Relaxed surfaces of YHf3N4 (P63/mmc)

Miller indices refer to the conventional cell with roughly a = 3.3 Å, c = 21.5 Å. A slab's termination, or an adsorbate's site, needn't be the most stable one. Unless it was free, the lattice is the bulk crystal's, which may come from another functional.

A (0001) slab with Cl added as an adsorbate (ClHf24N32Y8), relaxed in r2SCAN with the first 34 atoms held:
65
Lattice="3.2425 5.6161 0 -3.2425 5.6161 0 0 0 36.7892" pbc="T T F"
Y -1.621 4.501 6.567
Y 1.621 4.501 6.567
N 0 5.537 7.917
N 0 11.154 7.917
N -1.621 2.889 8.068
N 1.621 2.889 8.068
Hf -1.621 6.588 9.033
Hf 1.621 6.588 9.033
Hf 0 3.712 9.227
Hf 0 9.328 9.227
N 0 1.853 10.461
N -1.621 4.735 10.477
N 1.621 4.735 10.477
N 0 7.469 10.461
Hf 0 0.028 11.758
Hf -1.621 2.823 11.775
Hf 1.621 2.823 11.775
Hf 0 5.644 11.758
N 0 3.763 13.068
N -1.621 6.558 13.065
N 1.621 6.558 13.065
N 0 9.38 13.068
Hf 0 1.888 14.384
Hf -1.621 4.69 14.394
Hf 1.621 4.69 14.394
Hf 0 7.504 14.384
N 0 0.015 15.574
N -1.621 2.826 15.578
N 1.621 2.826 15.578
N 0 5.631 15.574
Y 0 3.755 17.147
Y -1.621 6.563 17.142
Y 1.621 6.563 17.142
Y 0 9.371 17.147
N -0.001 0.018 18.714
N -1.621 2.824 18.715
N 1.621 2.825 18.715
N 0.001 5.634 18.714
Hf 0.001 1.883 19.888
Hf -1.621 4.697 19.897
Hf 1.621 4.697 19.896
Hf -0.001 7.499 19.888
N 0.002 3.751 21.219
N -1.621 6.573 21.214
N 1.621 6.57 21.217
N -0.002 9.368 21.219
Hf 0.003 0.02 22.515
Hf -1.621 2.837 22.533
Hf 1.621 2.835 22.531
Hf -0.003 5.636 22.515
N 0 1.928 23.812
N -1.621 4.659 23.823
N 1.621 4.665 23.818
N 0 7.544 23.812
Hf -1.621 6.518 25.043
Hf 1.621 6.518 25.059
Hf -0.008 3.779 25.246
Hf 0.008 9.395 25.246
N 0.003 0.076 26.219
N -0.003 5.693 26.219
N -1.621 8.358 26.372
N 1.621 8.353 26.377
Y 0.024 1.706 27.696
Y -0.024 7.322 27.696
Cl -1.621 6.954 29.829

A (10-12) slab with Cl added as an adsorbate (ClHf48N64Y16), relaxed in r2SCAN with the first 64 atoms held:
129
Lattice="6.4849 0 0 0 22.211 0 0 0 30.8096" pbc="T T F"
N 0 16.976 6.781
N 3.242 16.976 6.781
Hf 1.621 17.808 7.682
Hf 4.864 17.808 7.682
Y 0 15.007 7.864
Y 3.242 15.007 7.864
N 1.621 13.301 8.421
N 4.864 13.301 8.421
N 0 18.997 8.993
N 3.242 18.997 8.993
Hf 0 12.035 9.17
Hf 3.242 12.035 9.17
N 1.621 16.316 9.164
N 4.864 16.316 9.164
N 1.621 10.501 9.643
N 4.864 10.501 9.643
Hf 1.621 19.884 10.191
Hf 4.864 19.884 10.191
Hf 0 9.115 10.318
Hf 3.242 9.115 10.318
Hf 0 17.16 10.428
Hf 3.242 17.16 10.428
N 1.621 7.599 10.661
N 4.864 7.599 10.661
Y 1.621 14.401 10.681
Y 4.864 14.401 10.681
N 0 12.685 11.166
N 3.242 12.685 11.166
Hf 0 6.152 11.289
Hf 3.242 6.152 11.289
N 0 20.973 11.283
N 3.242 20.973 11.283
N 1.621 4.696 11.622
N 4.864 4.696 11.622
N 1.621 18.311 11.568
N 4.864 18.311 11.568
Hf 1.621 11.339 11.873
Hf 4.864 11.339 11.873
Y 0 2.983 12.045
Y 3.242 2.983 12.045
N 0 15.625 11.983
N 3.242 15.625 11.983
N 0 9.808 12.29
N 3.242 9.808 12.29
Hf 1.621 22.097 12.418
Hf 4.864 22.097 12.418
Hf 1.621 8.352 12.918
Hf 4.864 8.352 12.918
Hf 0 19.31 12.87
Hf 3.242 19.31 12.87
N 0 6.771 13.242
N 3.242 6.771 13.242
Hf 1.621 16.595 13.164
Hf 4.864 16.595 13.164
Y 0 13.72 13.481
Y 3.242 13.72 13.481
N 0 0.825 13.59
N 3.242 0.825 13.59
Hf 1.621 5.252 13.876
Hf 4.864 5.252 13.876
N 1.621 20.479 13.899
N 4.864 20.479 13.899
N 1.621 12.007 14.032
N 4.864 12.007 14.032
N 0 3.813 14.28
N 3.242 3.812 14.28
Hf 0 10.573 14.443
Hf 3.242 10.568 14.432
N 0 17.588 14.381
N 3.242 17.552 14.415
Y 1.621 2.1 14.826
Y 4.864 2.1 14.826
N 1.599 14.986 14.764
N 4.885 14.986 14.764
N 1.621 9.048 15.07
N 4.865 9.048 15.07
Hf 0 21.44 15.15
Hf 3.242 21.443 15.153
Hf 0 7.468 15.393
Hf 3.243 7.473 15.39
Hf 1.63 18.739 15.451
Hf 4.854 18.739 15.451
Hf 0 16.029 15.859
Hf 3.242 15.961 15.888
N 1.622 6.014 16.022
N 4.864 6.014 16.022
N 1.62 0.205 16.327
N 4.865 0.205 16.327
Y 1.629 12.827 16.279
Y 4.855 12.828 16.279
Hf 0 4.481 16.437
Hf 3.243 4.483 16.436
N 0 11.1 16.685
N 3.242 11.125 16.675
N 0 19.741 16.745
N 3.242 19.734 16.745
Hf 1.619 9.666 17.023
Hf 4.866 9.667 17.023
N 1.629 17.08 17.025
N 4.855 17.08 17.025
N 1.622 3.141 17.145
N 4.863 3.141 17.145
Y 0 1.423 17.63
Y 3.243 1.423 17.63
N 0 8.217 17.645
N 3.243 8.223 17.655
Cl 6.484 14.309 17.942
Hf 1.624 20.88 17.883
Hf 4.861 20.88 17.883
Hf 1.622 6.706 17.995
Hf 4.864 6.706 17.995
Hf 0 18.172 18.118
Hf 3.242 18.157 18.128
N 0 5.322 18.667
N 3.243 5.321 18.666
Hf 1.621 3.789 19.142
Hf 4.864 3.789 19.142
N 0 21.726 19.15
N 3.243 21.727 19.151
N 1.618 19.046 19.326
N 4.866 19.046 19.326
N 0 2.528 19.893
N 3.243 2.529 19.892
Y 1.622 0.822 20.449
Y 4.864 0.822 20.449
Hf 0.001 20.233 20.628
Hf 3.243 20.233 20.63
N 1.622 21.065 21.533
N 4.864 21.065 21.533

A (10-10) slab with Cl added as an adsorbate (ClHf48N64Y16), relaxed in r2SCAN with the first 64 atoms held:
129
Lattice="6.4849 0 0 0 21.4892 0 0 0 31.2124" pbc="T T F"
Y 0 16.117 6.49
Y 3.242 16.117 6.49
N 1.621 14.528 7.356
N 4.864 14.528 7.356
N 1.621 17.706 7.356
N 4.864 17.706 7.356
Hf 0 13.433 8.346
Hf 3.242 13.433 8.346
Hf 0 18.801 8.346
Hf 3.242 18.801 8.346
N 1.621 11.986 9.181
N 4.864 11.986 9.181
Y 1.621 16.117 9.234
Y 4.864 16.117 9.234
N 1.621 20.248 9.181
N 4.864 20.248 9.181
Hf 0 0 10.144
Hf 3.242 0 10.144
Hf 0 10.745 10.144
Hf 3.242 10.745 10.144
N 0 14.552 10.144
N 3.242 14.552 10.144
N 0 17.682 10.144
N 3.242 17.682 10.144
N 1.621 1.296 11.08
N 4.864 1.296 11.08
N 1.621 9.448 11.08
N 4.864 9.448 11.08
Hf 1.621 13.36 11.08
Hf 4.864 13.36 11.08
Hf 1.621 18.874 11.08
Hf 4.864 18.874 11.08
Hf 0 2.615 12.016
Hf 3.242 2.615 12.016
Hf 0 8.13 12.016
Hf 3.242 8.13 12.016
N 0 12.041 12.016
N 3.242 12.041 12.016
Y 0 16.117 12.016
Y 3.242 16.117 12.016
N 0 20.193 12.016
N 3.242 20.193 12.016
Hf 1.621 0 12.952
Hf 4.864 0 12.952
N 1.621 3.807 12.952
N 4.864 3.807 12.952
N 1.621 6.937 12.952
N 4.864 6.937 12.952
Hf 1.621 10.745 12.952
Hf 4.864 10.745 12.952
N 1.621 14.552 12.952
N 4.864 14.552 12.952
N 1.621 17.682 12.952
N 4.864 17.682 12.952
N 0 1.296 13.888
N 3.242 1.296 13.888
Y 0 5.372 13.888
Y 3.242 5.372 13.888
N 0 9.448 13.888
N 3.242 9.448 13.888
Hf 0 13.36 13.888
Hf 3.242 13.36 13.888
Hf 0 18.874 13.888
Hf 3.242 18.874 13.888
Hf 1.621 2.597 14.843
Hf 4.864 2.597 14.843
Hf 1.621 8.148 14.843
Hf 4.864 8.148 14.843
N 1.621 12.047 14.856
N 4.864 12.047 14.856
N 1.621 20.187 14.856
N 4.864 20.187 14.856
Y 1.621 16.117 15.071
Y 4.864 16.117 15.071
Hf 0 0.055 15.745
Hf 3.242 0.055 15.745
N 0 3.84 15.722
N 3.242 3.84 15.722
N 0 6.905 15.722
N 3.242 6.904 15.722
Hf 0 10.69 15.745
Hf 3.242 10.69 15.745
N 0 14.47 15.836
N 3.242 14.47 15.836
N 0 17.764 15.836
N 3.242 17.764 15.836
Hf 1.621 13.187 16.622
Hf 4.864 13.187 16.622
Hf 1.621 19.047 16.622
Hf 4.864 19.047 16.622
N 1.621 1.326 16.709
N 4.864 1.326 16.709
Y 1.622 5.372 16.692
Y 4.863 5.372 16.692
N 1.621 9.418 16.709
N 4.864 9.418 16.709
Hf 0 2.64 17.587
Hf 3.242 2.642 17.587
Hf 0 8.105 17.587
Hf 3.242 8.102 17.587
N 0 12.012 17.68
N 3.242 12.013 17.68
N 0 20.222 17.68
N 3.242 20.221 17.68
Hf 1.622 0.102 18.447
Hf 4.863 0.102 18.447
Hf 1.622 10.642 18.447
Hf 4.863 10.642 18.447
N 1.625 3.804 18.576
N 4.86 3.804 18.576
N 1.625 6.941 18.576
N 4.86 6.941 18.576
Y 0 5.372 19.449
N 0 1.297 19.494
N 3.242 1.294 19.494
Y 3.242 5.372 19.478
N 0 9.447 19.494
N 3.242 9.45 19.494
Hf 1.62 2.706 20.352
Hf 4.865 2.706 20.352
Hf 1.62 8.039 20.352
Hf 4.865 8.039 20.352
N 0 3.808 21.314
N 0 6.937 21.314
N 3.242 3.804 21.368
N 3.242 6.941 21.368
Y 1.582 5.372 22.266
Y 4.903 5.372 22.266
Cl 0 5.372 24.471

A (10-10) slab with Cl added as an adsorbate (ClHf48N64Y16), relaxed in r2SCAN with the first 64 atoms held:
129
Lattice="6.4849 0 0 0 21.4892 0 0 0 31.2124" pbc="T T F"
Y 0 16.117 6.49
Y 3.242 16.117 6.49
N 1.621 14.528 7.356
N 4.864 14.528 7.356
N 1.621 17.706 7.356
N 4.864 17.706 7.356
Hf 0 13.433 8.346
Hf 3.242 13.433 8.346
Hf 0 18.801 8.346
Hf 3.242 18.801 8.346
N 1.621 11.986 9.181
N 4.864 11.986 9.181
Y 1.621 16.117 9.234
Y 4.864 16.117 9.234
N 1.621 20.248 9.181
N 4.864 20.248 9.181
Hf 0 0 10.144
Hf 3.242 0 10.144
Hf 0 10.745 10.144
Hf 3.242 10.745 10.144
N 0 14.552 10.144
N 3.242 14.552 10.144
N 0 17.682 10.144
N 3.242 17.682 10.144
N 1.621 1.296 11.08
N 4.864 1.296 11.08
N 1.621 9.448 11.08
N 4.864 9.448 11.08
Hf 1.621 13.36 11.08
Hf 4.864 13.36 11.08
Hf 1.621 18.874 11.08
Hf 4.864 18.874 11.08
Hf 0 2.615 12.016
Hf 3.242 2.615 12.016
Hf 0 8.13 12.016
Hf 3.242 8.13 12.016
N 0 12.041 12.016
N 3.242 12.041 12.016
Y 0 16.117 12.016
Y 3.242 16.117 12.016
N 0 20.193 12.016
N 3.242 20.193 12.016
Hf 1.621 0 12.952
Hf 4.864 0 12.952
N 1.621 3.807 12.952
N 4.864 3.807 12.952
N 1.621 6.937 12.952
N 4.864 6.937 12.952
Hf 1.621 10.745 12.952
Hf 4.864 10.745 12.952
N 1.621 14.552 12.952
N 4.864 14.552 12.952
N 1.621 17.682 12.952
N 4.864 17.682 12.952
N 0 1.296 13.888
N 3.242 1.296 13.888
Y 0 5.372 13.888
Y 3.242 5.372 13.888
N 0 9.448 13.888
N 3.242 9.448 13.888
Hf 0 13.36 13.888
Hf 3.242 13.36 13.888
Hf 0 18.874 13.888
Hf 3.242 18.874 13.888
Hf 1.621 2.596 14.843
Hf 4.864 2.597 14.845
Hf 1.621 8.148 14.843
Hf 4.864 8.147 14.845
N 1.621 12.047 14.856
N 4.864 12.046 14.857
N 1.621 20.187 14.856
N 4.864 20.188 14.857
Y 1.621 16.117 15.074
Y 4.864 16.117 15.074
Hf 0.003 0.055 15.744
Hf 3.24 0.055 15.744
N 0.001 3.84 15.721
N 3.242 3.84 15.721
N 0.001 6.904 15.721
N 3.242 6.904 15.721
Hf 0.003 10.69 15.744
Hf 3.24 10.69 15.744
N 0 14.47 15.838
N 3.243 14.47 15.838
N 0 17.764 15.838
N 3.243 17.764 15.838
Hf 1.621 13.187 16.622
Hf 4.864 13.187 16.623
Hf 1.621 19.046 16.622
Hf 4.864 19.047 16.623
N 1.621 1.327 16.709
N 4.864 1.326 16.708
Y 1.621 5.372 16.697
Y 4.864 5.372 16.684
N 1.621 9.417 16.709
N 4.864 9.419 16.708
Hf 0 2.64 17.586
Hf 3.243 2.64 17.586
Hf 0 8.104 17.586
Hf 3.243 8.104 17.586
N 3.244 12.012 17.681
N 6.484 12.012 17.681
N 3.244 20.221 17.681
N 6.484 20.221 17.681
Hf 1.621 0.101 18.446
Hf 4.864 0.106 18.449
Hf 1.621 10.643 18.446
Hf 4.864 10.638 18.449
N 1.621 3.804 18.588
N 4.864 3.802 18.57
N 1.621 6.941 18.588
N 4.864 6.943 18.57
N 0 1.297 19.494
N 3.242 1.297 19.494
Y 3.259 5.372 19.461
Y 6.468 5.372 19.461
N 0 9.448 19.494
N 3.242 9.448 19.494
Hf 1.621 2.693 20.349
Hf 1.621 8.052 20.349
Hf 4.864 2.709 20.35
Hf 4.864 8.035 20.35
N 0.001 3.808 21.341
N 3.242 3.808 21.341
N 0.001 6.937 21.341
N 3.242 6.937 21.341
Y 4.864 5.372 22.231
Y 1.621 5.372 22.274
Cl 1.621 5.372 24.803

A (0001) slab with O added as an adsorbate (Hf24N32OY8), relaxed in r2SCAN with the first 34 atoms held:
65
Lattice="3.2425 5.6161 0 -3.2425 5.6161 0 0 0 36.7892" pbc="T T F"
Y -1.621 4.501 6.567
Y 1.621 4.501 6.567
N 0 5.537 7.917
N 0 11.154 7.917
N -1.621 2.889 8.068
N 1.621 2.889 8.068
Hf -1.621 6.588 9.033
Hf 1.621 6.588 9.033
Hf 0 3.712 9.227
Hf 0 9.328 9.227
N 0 1.853 10.461
N -1.621 4.735 10.477
N 1.621 4.735 10.477
N 0 7.469 10.461
Hf 0 0.028 11.758
Hf -1.621 2.823 11.775
Hf 1.621 2.823 11.775
Hf 0 5.644 11.758
N 0 3.763 13.068
N -1.621 6.558 13.065
N 1.621 6.558 13.065
N 0 9.38 13.068
Hf 0 1.888 14.384
Hf -1.621 4.69 14.394
Hf 1.621 4.69 14.394
Hf 0 7.504 14.384
N 0 0.015 15.574
N -1.621 2.826 15.578
N 1.621 2.826 15.578
N 0 5.631 15.574
Y 0 3.755 17.147
Y -1.621 6.563 17.142
Y 1.621 6.563 17.142
Y 0 9.371 17.147
N 0.001 0.021 18.719
N -1.621 2.825 18.719
N 1.621 2.825 18.719
N -0.001 5.637 18.719
Hf 0 1.888 19.893
Hf -1.621 4.7 19.899
Hf 1.621 4.701 19.899
Hf 0 7.504 19.893
N -0.001 3.752 21.221
N -1.621 6.574 21.219
N 1.621 6.577 21.217
N 0.001 9.368 21.221
Hf 0 0.013 22.515
Hf -1.621 2.838 22.529
Hf 1.621 2.838 22.534
Hf 0 5.629 22.515
N 0.001 1.931 23.81
N -1.621 4.671 23.832
N 1.621 4.661 23.836
N -0.001 7.547 23.81
Hf -1.621 6.537 25.094
Hf 1.621 6.529 25.061
Hf 0.01 3.792 25.256
Hf -0.01 9.409 25.256
N -0.002 0.083 26.202
N 0.002 5.699 26.202
N 1.621 8.352 26.34
N -1.621 8.374 26.362
Y -0.08 1.707 27.79
Y 0.08 7.323 27.79
O 1.621 7.104 29.116

A (10-12) slab with O added as an adsorbate (Hf48N64OY16), relaxed in r2SCAN with the first 64 atoms held:
129
Lattice="6.4849 0 0 0 22.211 0 0 0 30.8096" pbc="T T F"
N 0 16.976 6.781
N 3.242 16.976 6.781
Hf 1.621 17.808 7.682
Hf 4.864 17.808 7.682
Y 0 15.007 7.864
Y 3.242 15.007 7.864
N 1.621 13.301 8.421
N 4.864 13.301 8.421
N 0 18.997 8.993
N 3.242 18.997 8.993
Hf 0 12.035 9.17
Hf 3.242 12.035 9.17
N 1.621 16.316 9.164
N 4.864 16.316 9.164
N 1.621 10.501 9.643
N 4.864 10.501 9.643
Hf 1.621 19.884 10.191
Hf 4.864 19.884 10.191
Hf 0 9.115 10.318
Hf 3.242 9.115 10.318
Hf 0 17.16 10.428
Hf 3.242 17.16 10.428
N 1.621 7.599 10.661
N 4.864 7.599 10.661
Y 1.621 14.401 10.681
Y 4.864 14.401 10.681
N 0 12.685 11.166
N 3.242 12.685 11.166
Hf 0 6.152 11.289
Hf 3.242 6.152 11.289
N 0 20.973 11.283
N 3.242 20.973 11.283
N 1.621 4.696 11.622
N 4.864 4.696 11.622
N 1.621 18.311 11.568
N 4.864 18.311 11.568
Hf 1.621 11.339 11.873
Hf 4.864 11.339 11.873
Y 0 2.983 12.045
Y 3.242 2.983 12.045
N 0 15.625 11.983
N 3.242 15.625 11.983
N 0 9.808 12.29
N 3.242 9.808 12.29
Hf 1.621 22.097 12.418
Hf 4.864 22.097 12.418
Hf 1.621 8.352 12.918
Hf 4.864 8.352 12.918
Hf 0 19.31 12.87
Hf 3.242 19.31 12.87
N 0 6.771 13.242
N 3.242 6.771 13.242
Hf 1.621 16.595 13.164
Hf 4.864 16.595 13.164
Y 0 13.72 13.481
Y 3.242 13.72 13.481
N 0 0.825 13.59
N 3.242 0.825 13.59
Hf 1.621 5.252 13.876
Hf 4.864 5.252 13.876
N 1.621 20.479 13.899
N 4.864 20.479 13.899
N 1.621 12.007 14.032
N 4.864 12.007 14.032
N 0 3.812 14.28
N 3.242 3.811 14.28
Hf 0 10.562 14.439
Hf 3.242 10.573 14.442
N 3.243 17.55 14.407
N 0 17.564 14.401
N 1.605 14.99 14.731
N 4.879 14.99 14.731
Y 1.621 2.099 14.827
Y 4.864 2.099 14.827
N 1.621 9.051 15.071
N 4.864 9.051 15.071
Hf 0 21.433 15.153
Hf 3.242 21.438 15.152
Hf 0 7.471 15.396
Hf 3.242 7.475 15.391
Hf 1.619 18.726 15.441
Hf 4.866 18.726 15.441
Hf 3.242 15.971 15.874
N 1.622 6.009 16.018
N 4.863 6.009 16.018
Hf 0 15.867 15.984
N 1.62 0.201 16.325
N 4.864 0.201 16.325
Y 1.595 12.87 16.314
Y 4.889 12.871 16.314
Hf 0 4.478 16.436
Hf 3.243 4.479 16.436
N 0 11.091 16.679
N 3.242 11.119 16.701
N 0 19.727 16.739
N 3.243 19.713 16.748
Hf 1.624 9.664 17.028
Hf 4.86 9.664 17.028
N 1.624 17.055 17.029
N 4.861 17.055 17.028
N 1.622 3.136 17.142
N 4.863 3.136 17.142
O 0 14.182 17.087
Y 0 1.416 17.63
Y 3.243 1.415 17.63
N 0 8.216 17.648
N 3.243 8.218 17.65
Hf 1.625 20.871 17.881
Hf 4.86 20.871 17.881
Hf 1.62 6.699 17.993
Hf 4.865 6.699 17.993
Hf 3.243 18.147 18.128
Hf 0 18.161 18.117
N 0 5.315 18.669
N 3.242 5.315 18.667
Hf 1.621 3.784 19.14
Hf 4.864 3.784 19.14
N 0 21.715 19.148
N 3.242 21.717 19.15
N 1.62 19.035 19.322
N 4.866 19.035 19.322
N 0 2.519 19.89
N 3.242 2.521 19.89
Y 1.621 0.813 20.445
Y 4.863 0.813 20.445
Hf -0.001 20.224 20.627
Hf 3.242 20.225 20.629
N 1.621 21.056 21.531
N 4.864 21.056 21.531

A (10-10) slab with O added as an adsorbate (Hf48N64OY16), relaxed in r2SCAN with the first 64 atoms held:
129
Lattice="6.4849 0 0 0 21.4892 0 0 0 31.2124" pbc="T T F"
Y 0 16.117 6.49
Y 3.242 16.117 6.49
N 1.621 14.528 7.356
N 4.864 14.528 7.356
N 1.621 17.706 7.356
N 4.864 17.706 7.356
Hf 0 13.433 8.346
Hf 3.242 13.433 8.346
Hf 0 18.801 8.346
Hf 3.242 18.801 8.346
N 1.621 11.986 9.181
N 4.864 11.986 9.181
Y 1.621 16.117 9.234
Y 4.864 16.117 9.234
N 1.621 20.248 9.181
N 4.864 20.248 9.181
Hf 0 0 10.144
Hf 3.242 0 10.144
Hf 0 10.745 10.144
Hf 3.242 10.745 10.144
N 0 14.552 10.144
N 3.242 14.552 10.144
N 0 17.682 10.144
N 3.242 17.682 10.144
N 1.621 1.296 11.08
N 4.864 1.296 11.08
N 1.621 9.448 11.08
N 4.864 9.448 11.08
Hf 1.621 13.36 11.08
Hf 4.864 13.36 11.08
Hf 1.621 18.874 11.08
Hf 4.864 18.874 11.08
Hf 0 2.615 12.016
Hf 3.242 2.615 12.016
Hf 0 8.13 12.016
Hf 3.242 8.13 12.016
N 0 12.041 12.016
N 3.242 12.041 12.016
Y 0 16.117 12.016
Y 3.242 16.117 12.016
N 0 20.193 12.016
N 3.242 20.193 12.016
Hf 1.621 0 12.952
Hf 4.864 0 12.952
N 1.621 3.807 12.952
N 4.864 3.807 12.952
N 1.621 6.937 12.952
N 4.864 6.937 12.952
Hf 1.621 10.745 12.952
Hf 4.864 10.745 12.952
N 1.621 14.552 12.952
N 4.864 14.552 12.952
N 1.621 17.682 12.952
N 4.864 17.682 12.952
N 0 1.296 13.888
N 3.242 1.296 13.888
Y 0 5.372 13.888
Y 3.242 5.372 13.888
N 0 9.448 13.888
N 3.242 9.448 13.888
Hf 0 13.36 13.888
Hf 3.242 13.36 13.888
Hf 0 18.874 13.888
Hf 3.242 18.874 13.888
Hf 1.621 2.595 14.845
Hf 4.864 2.595 14.845
Hf 1.621 8.149 14.845
Hf 4.864 8.149 14.845
N 1.622 12.047 14.854
N 4.863 12.047 14.854
N 1.622 20.187 14.854
N 4.863 20.187 14.854
Y 1.621 16.117 15.07
Y 4.864 16.117 15.07
Hf 0 0.053 15.742
Hf 3.242 0.054 15.742
N 0 3.844 15.721
N 3.242 3.843 15.722
N 0 6.901 15.721
N 3.242 6.901 15.722
Hf 0 10.692 15.742
Hf 3.242 10.691 15.742
N 0 14.472 15.834
N 3.242 14.472 15.833
N 0 17.762 15.834
N 3.242 17.762 15.833
Hf 1.621 13.19 16.619
Hf 4.864 13.19 16.619
Hf 1.621 19.044 16.619
Hf 4.864 19.044 16.619
N 1.622 1.327 16.706
N 4.862 1.327 16.706
Y 1.625 5.372 16.695
Y 4.86 5.372 16.695
N 1.622 9.418 16.705
N 4.862 9.417 16.705
Hf 0 2.639 17.59
Hf 3.242 2.645 17.588
Hf 0 8.106 17.59
Hf 3.242 8.1 17.588
N 0 12.019 17.677
N 3.242 12.017 17.676
N 0 20.215 17.677
N 3.242 20.217 17.676
Hf 1.62 0.097 18.44
Hf 4.865 0.098 18.44
Hf 1.62 10.647 18.44
Hf 4.865 10.647 18.44
N 1.627 3.809 18.594
N 4.858 3.808 18.594
N 1.627 6.936 18.594
N 4.858 6.936 18.594
Y 0 5.372 19.449
N 0 1.283 19.495
N 3.242 1.283 19.484
Y 3.242 5.372 19.516
N 0 9.462 19.495
N 3.242 9.461 19.484
Hf 1.626 2.677 20.347
Hf 4.859 2.678 20.347
Hf 1.626 8.068 20.347
Hf 4.859 8.068 20.347
N 0 3.82 21.242
N 0 6.924 21.241
N 3.242 3.764 21.345
N 3.242 6.982 21.345
Y 1.501 5.37 22.39
Y 4.984 5.372 22.39
O 0 5.373 23.797

A (0001) slab with OH added as an adsorbate (HHf24N32OY8), relaxed in r2SCAN with the first 34 atoms held:
66
Lattice="3.2425 5.6161 0 -3.2425 5.6161 0 0 0 36.7892" pbc="T T F"
Y -1.621 4.501 6.567
Y 1.621 4.501 6.567
N 0 5.537 7.917
N 0 11.154 7.917
N -1.621 2.889 8.068
N 1.621 2.889 8.068
Hf -1.621 6.588 9.033
Hf 1.621 6.588 9.033
Hf 0 3.712 9.227
Hf 0 9.328 9.227
N 0 1.853 10.461
N -1.621 4.735 10.477
N 1.621 4.735 10.477
N 0 7.469 10.461
Hf 0 0.028 11.758
Hf -1.621 2.823 11.775
Hf 1.621 2.823 11.775
Hf 0 5.644 11.758
N 0 3.763 13.068
N -1.621 6.558 13.065
N 1.621 6.558 13.065
N 0 9.38 13.068
Hf 0 1.888 14.384
Hf -1.621 4.69 14.394
Hf 1.621 4.69 14.394
Hf 0 7.504 14.384
N 0 0.015 15.574
N -1.621 2.826 15.578
N 1.621 2.826 15.578
N 0 5.631 15.574
Y 0 3.755 17.147
Y -1.621 6.563 17.142
Y 1.621 6.563 17.142
Y 0 9.371 17.147
N 0.001 0.019 18.716
N -1.621 2.825 18.717
N 1.621 2.824 18.717
N -0.001 5.635 18.716
Hf -0.001 1.885 19.89
Hf -1.621 4.698 19.896
Hf 1.621 4.698 19.897
Hf 0.001 7.501 19.89
N -0.002 3.751 21.22
N -1.621 6.57 21.219
N 1.621 6.573 21.215
N 0.002 9.367 21.22
Hf -0.003 0.015 22.515
Hf -1.621 2.833 22.532
Hf 1.621 2.835 22.535
Hf 0.004 5.631 22.515
N 0.002 1.929 23.812
N -1.621 4.664 23.825
N 1.621 4.656 23.831
N -0.001 7.545 23.812
Hf -1.621 6.522 25.072
Hf 1.621 6.522 25.051
Hf 0.009 3.781 25.252
Hf -0.009 9.398 25.252
N -0.003 0.079 26.212
N 0.003 5.695 26.212
N -1.621 8.347 26.37
N 1.622 8.352 26.365
Y -0.035 1.699 27.741
Y 0.035 7.316 27.741
O 1.621 7.057 29.298
H 1.62 6.865 30.236
